Relaxed surfaces of MnCoAs (Pnma)

Miller indices refer to the conventional cell with roughly a = 6.2 Å, b = 3.7 Å, c = 7.0 Å. A slab's termination, or an adsorbate's site, needn't be the most stable one. Unless it was free, the lattice is the bulk crystal's, which may come from another functional.

A (100) slab (16 As, 16 Co and 16 Mn atoms, net moment 64.5 μB), relaxed in r2SCAN with the first 18 atoms held:
48
Lattice="6.9211 0 0 0 7.3367 0 0 0 26.8362" pbc="T T F"
Co 3.026 2.751 11.314
Co 3.026 6.42 11.314
As 4.321 0.917 11.933
As 4.321 4.585 11.933
As 0.86 2.751 12.108
As 0.86 6.42 12.108
Co 6.487 0.917 12.727
Co 6.487 4.585 12.727
Mn 2.253 0.917 13.418
Mn 2.253 4.585 13.418
Mn 4.668 2.751 13.762
Mn 4.668 6.42 13.762
Co 0.434 2.751 14.453
Co 0.434 6.42 14.453
As 6.061 0.917 15.072
As 6.061 4.585 15.072
As 2.6 2.751 15.247
As 2.6 6.42 15.247
As 6.641 0.917 7.016
Mn 2.129 0.917 7.634
Mn 4.856 2.392 8.005
Mn 4.856 6.779 8.005
As 6.062 4.585 8.519
Co 0.329 2.564 8.642
Co 0.329 6.607 8.642
As 2.597 2.902 8.974
As 2.597 6.269 8.974
Co 3.785 0.917 9.613
Co 4.003 4.585 9.604
Mn 1.108 4.585 10.245
Mn 1.219 0.917 10.309
Mn 5.686 2.656 10.59
Mn 5.686 6.514 10.59
Co 3.904 0.917 15.835
Co 3.909 4.585 15.828
Mn 1.252 0.917 16.593
Mn 1.227 4.585 16.558
Mn 5.672 2.722 16.935
Mn 5.672 6.449 16.935
Co 3.013 2.774 17.531
Co 3.013 6.397 17.531
As 4.138 0.917 18.22
As 4.354 4.585 18.235
Co 6.439 0.917 18.512
Co 6.653 4.585 18.476
As 0.964 2.638 18.584
As 0.964 6.533 18.584
Mn 2.215 4.585 19.274

A (100) slab (8 As, 8 Co and 8 Mn atoms, net moment 31.7 μB), relaxed in r2SCAN:
24
Lattice="3.6684 0 0 0 6.9211 0 0 0 26.4924" pbc="T T F"
Mn 0.917 4.687 7.612
As 2.751 6.086 8.127
Co 0.917 0.344 8.487
As 0.917 2.575 8.659
Co 2.751 3.952 9.265
Mn 2.751 1.249 9.962
Mn 0.917 5.654 10.313
Co 0.917 2.994 11.024
As 2.751 4.287 11.579
As 0.917 0.849 11.814
Co 2.751 6.48 12.366
Mn 2.751 2.227 13.098
Mn 0.917 4.694 13.395
Co 0.917 0.441 14.126
As 2.751 6.072 14.678
As 0.917 2.634 14.914
Co 2.751 3.927 15.468
Mn 2.751 1.267 16.18
Mn 0.917 5.672 16.53
Co 0.917 2.969 17.227
As 2.751 4.346 17.834
Co 2.751 6.578 18.005
As 0.917 0.835 18.366
Mn 2.751 2.234 18.881

A (101) slab (12 As, 12 Co and 12 Mn atoms, net moment 43.4 μB), relaxed in r2SCAN:
36
Lattice="3.6684 0 0 0 9.3443 0 0 0 26.9308" pbc="T T F"
As 0.917 6.971 7.083
Mn 2.751 8.805 7.533
Mn 0.917 4.453 7.599
Co 2.751 2.413 8.096
As 0.917 1.096 8.162
Co 2.751 6.393 8.479
Co 0.917 8.204 9.175
As 2.751 4.278 9.405
Co 0.917 2.906 9.847
Mn 2.751 0.798 10.212
Mn 0.917 5.764 10.482
As 2.751 7.626 10.504
As 0.917 1.763 11.822
Mn 2.751 3.665 11.882
Mn 0.917 8.582 12.083
Co 2.751 6.525 12.523
As 0.917 5.172 12.959
Co 2.751 1.183 13.11
Co 0.917 3.035 13.821
As 2.751 8.39 13.972
Co 0.917 7.037 14.408
Mn 2.751 4.981 14.848
Mn 0.917 0.553 15.049
As 2.751 2.455 15.108
As 0.917 5.936 16.427
Mn 2.751 7.798 16.449
Mn 0.917 3.42 16.719
Co 2.751 1.312 17.084
As 0.917 9.284 17.526
Co 2.751 5.358 17.756
Co 0.917 7.17 18.452
Co 0.917 1.805 18.834
As 2.751 3.122 18.768
Mn 2.751 9.11 19.332
Mn 0.917 4.757 19.398
As 2.751 6.591 19.848

A (210) slab (20 As, 20 Co and 20 Mn atoms, net moment 61 μB), relaxed in r2SCAN:
60
Lattice="6.9211 0 0 0 9.6562 0 0 0 25.1463" pbc="T T F"
As 2.585 2.394 6.966
As 0.876 7.222 6.966
Mn 1.276 4.619 7.4
Mn 2.185 9.447 7.4
Co 0.453 1.824 7.793
Co 3.008 6.652 7.793
Co 3.819 4.175 7.94
Co 6.563 9.003 7.94
Mn 4.679 1.446 8.206
Mn 5.703 6.274 8.206
As 6.045 3.683 8.275
As 4.336 8.512 8.275
As 0.861 0.362 9.601
As 2.6 5.19 9.601
Mn 2.234 2.605 9.701
Mn 1.227 7.433 9.701
Co 0.406 4.641 10.083
Co 3.055 9.469 10.083
Co 6.469 2.185 10.222
Co 3.913 7.013 10.222
Mn 4.725 4.226 10.636
Mn 5.657 9.054 10.636
As 4.287 1.645 10.834
As 6.094 6.473 10.834
As 0.842 3.163 11.904
As 2.618 7.992 11.904
Mn 1.24 0.585 12.154
Mn 2.221 5.413 12.154
Co 3.012 2.657 12.515
Co 0.449 7.486 12.515
Co 3.909 0.13 12.631
Co 6.472 4.958 12.631
Mn 5.681 2.202 12.992
Mn 4.7 7.031 12.992
As 4.303 4.452 13.242
As 6.079 9.28 13.242
As 2.634 1.142 14.313
As 0.827 5.97 14.313
Mn 1.264 3.389 14.51
Mn 2.196 8.217 14.51
Co 0.452 0.603 14.924
Co 3.008 5.431 14.924
Co 3.866 2.975 15.063
Co 6.515 7.803 15.063
Mn 4.687 0.182 15.445
Mn 5.694 5.01 15.445
As 6.06 2.426 15.545
As 4.321 7.254 15.545
Mn 2.243 1.341 16.94
As 2.585 3.932 16.871
Mn 1.218 6.169 16.94
As 0.876 8.76 16.871
Co 0.358 3.44 17.206
Co 3.102 8.268 17.206
Co 6.469 0.963 17.353
Co 3.913 5.791 17.353
Mn 4.736 2.997 17.746
Mn 5.645 7.825 17.746
As 4.336 0.394 18.18
As 6.045 5.222 18.18

A (112) slab (20 As, 20 Co and 20 Mn atoms, net moment 75.6 μB), relaxed in r2SCAN:
60
Lattice="7.2713 0 0 -3.5699 9.3824 0 0 0 24.8493" pbc="T T F"
As -0.802 4.603 6.999
As 2.131 2.359 7.07
Co 0.596 6.413 7.302
Mn 4.096 3.91 7.568
Mn 2.556 8.616 7.64
Co 1.524 0.263 7.806
Co 4.103 1.242 7.943
Mn -0.491 2.132 7.921
As -0.097 8.416 8.049
As 2.782 6.079 8.082
Mn -2.019 6.681 8.071
Co 1.338 4.207 8.266
Co -1.051 4.438 9.412
As 0.162 0.182 9.62
As 4.791 2.633 9.639
Mn 2.233 1.883 9.713
Mn 0.711 6.486 9.906
Co 3.395 7.349 10.035
Co -1.345 8.447 10.066
Mn 4.851 0.061 10.182
Mn 3.362 4.668 10.362
As 0.908 3.92 10.579
As -1.829 6.246 10.65
Co -0.489 2.065 10.784
As 2.871 0.402 11.835
Co 4.282 2.226 11.825
As 1.977 7.441 11.869
Mn -1.164 4.262 12.232
Mn -3.222 9.059 12.161
Co 1.569 5.208 12.396
Co 3.983 6.313 12.453
Mn -0.556 7.259 12.617
Mn 1.503 2.462 12.688
As 6.251 1.737 13.014
As 3.575 4.08 12.981
Co 1.27 9.294 13.024
Co 2.339 0.073 14.065
As 0.11 5.275 14.199
As -2.627 7.601 14.271
Mn 2.19 6.853 14.487
Mn 4.271 2.077 14.668
Co -0.374 3.073 14.783
Co 2.157 4.172 14.815
Mn 4.841 5.035 14.943
Mn 6.889 0.256 15.136
As 1.688 1.956 15.23
As 0.762 8.887 15.21
Co -0.668 7.083 15.438
Co 4.214 7.313 16.583
As 5.649 3.104 16.801
Mn 0.3 4.84 16.778
As 2.77 5.442 16.767
Mn 2.341 0.006 16.928
Co 5.019 0.897 16.906
Co 0.327 1.876 17.044
Mn 2.996 2.904 17.209
Mn 1.456 7.611 17.282
Co 4.956 5.108 17.547
As 3.421 9.162 17.779
As -0.917 6.918 17.85
